Relaxed structures: P42/nmc ZrO2(100) on R-3m CdCN2(01-12)

1 cell of ZrO2(100) on 1 of CdCN2(01-12), with [010] along [2-1-10]; the film is strained by +1.4% and −1.8% in the plane and +0.9% along its normal. The learned potential PET-MAD placed the film on the substrate, for up to three pairs of terminations. DFT then relaxed up to 6 Å on each side of the interface, with the rest of the substrate held and the rest of the film rigid, and the same atoms of each slab alone.

The interface (7 C, 7 Cd, 14 N, 22 O and 11 Zr atoms), relaxed in r2SCAN+rVV10:
61
Lattice="3.5329 0 0 0 5.2726 0 0 0 51.2" pbc="T T F"
N 1.77 1.879 6.641
C 1.769 0.704 6.953
Cd 0.003 3.27 7.04
N 1.769 4.783 7.29
N 3.532 3.132 9.392
Cd 1.765 4.621 9.729
C 0 1.978 9.8
N 0.001 0.822 10.207
N 1.766 4.309 12.09
Cd 0 0.538 12.565
C 1.766 3.175 12.565
N 1.766 2.04 13.041
N 0 0.22 14.911
Cd 1.766 1.722 15.387
C 0 4.358 15.387
N 0 3.224 15.863
N 1.766 1.403 17.732
C 1.766 0.269 18.208
Cd 0 2.905 18.208
N 1.766 4.407 18.684
N 0 2.605 20.561
C 0.001 1.469 21.032
Cd 1.767 4.13 21.004
N 0.001 0.335 21.504
N 1.768 3.805 23.346
C 1.767 2.648 23.743
Cd 0.001 5.211 23.908
N 1.768 1.505 24.183
O 0.002 0.244 26.183
O 0.002 2.809 26.243
Zr 1.768 1.691 26.477
Zr 0.002 4.25 27.852
O 1.768 0.422 28.072
O 1.768 3.098 28.069
O 0.002 4.91 29.874
Zr 1.768 1.285 29.995
O 0.002 2.272 29.982
O 1.768 0.213 31.714
O 1.768 2.839 31.715
Zr 0.003 3.879 31.716
Zr 1.767 1.218 33.529
O 0.002 2.257 33.529
O 0.001 4.883 33.53
O 1.768 0.213 35.342
O 1.768 2.839 35.343
Zr 0.003 3.879 35.343
Zr 1.767 1.218 37.156
O 0.002 2.257 37.157
O 0.001 4.883 37.158
O 1.768 0.213 38.969
O 1.768 2.839 38.97
Zr 0.003 3.879 38.971
Zr 1.767 1.293 40.658
O 0.002 2.274 40.678
O 0.003 4.917 40.829
O 1.77 0.544 42.615
O 1.77 3.225 42.678
Zr 0.005 4.42 42.936
Zr 1.77 1.838 44.18
O 0.002 0.513 44.477
O 0.004 2.991 44.548

The strained slab of P42/nmc ZrO2(100) alone (22 O and 11 Zr atoms), relaxed in r2SCAN+rVV10:
33
Lattice="3.5329 0 0 0 5.2726 0 0 0 32" pbc="T T F"
O 0.002 3.01 6.81
O 0.002 0.522 6.879
Zr 1.768 1.848 7.166
Zr 0.002 4.425 8.418
O 1.768 0.541 8.723
O 1.768 3.22 8.68
O 0.002 4.939 10.513
Zr 1.768 1.312 10.677
O 0.002 2.296 10.659
O 1.768 0.228 12.372
O 1.768 2.854 12.373
Zr 0.002 3.894 12.373
Zr 1.767 1.232 14.186
O 0.001 2.272 14.187
O 0.001 4.898 14.187
O 1.768 0.228 15.999
O 1.768 2.854 16
Zr 0.002 3.894 16
Zr 1.767 1.232 17.814
O 0.001 2.272 17.814
O 0.001 4.898 17.815
O 1.768 0.228 19.627
O 1.768 2.854 19.627
Zr 0.002 3.894 19.628
Zr 1.767 1.308 21.316
O 0.001 2.289 21.335
O 0.002 4.932 21.486
O 1.77 0.559 23.272
O 1.77 3.24 23.335
Zr 0.004 4.435 23.594
Zr 1.769 1.853 24.838
O 0.002 0.527 25.134
O 0.003 3.006 25.205
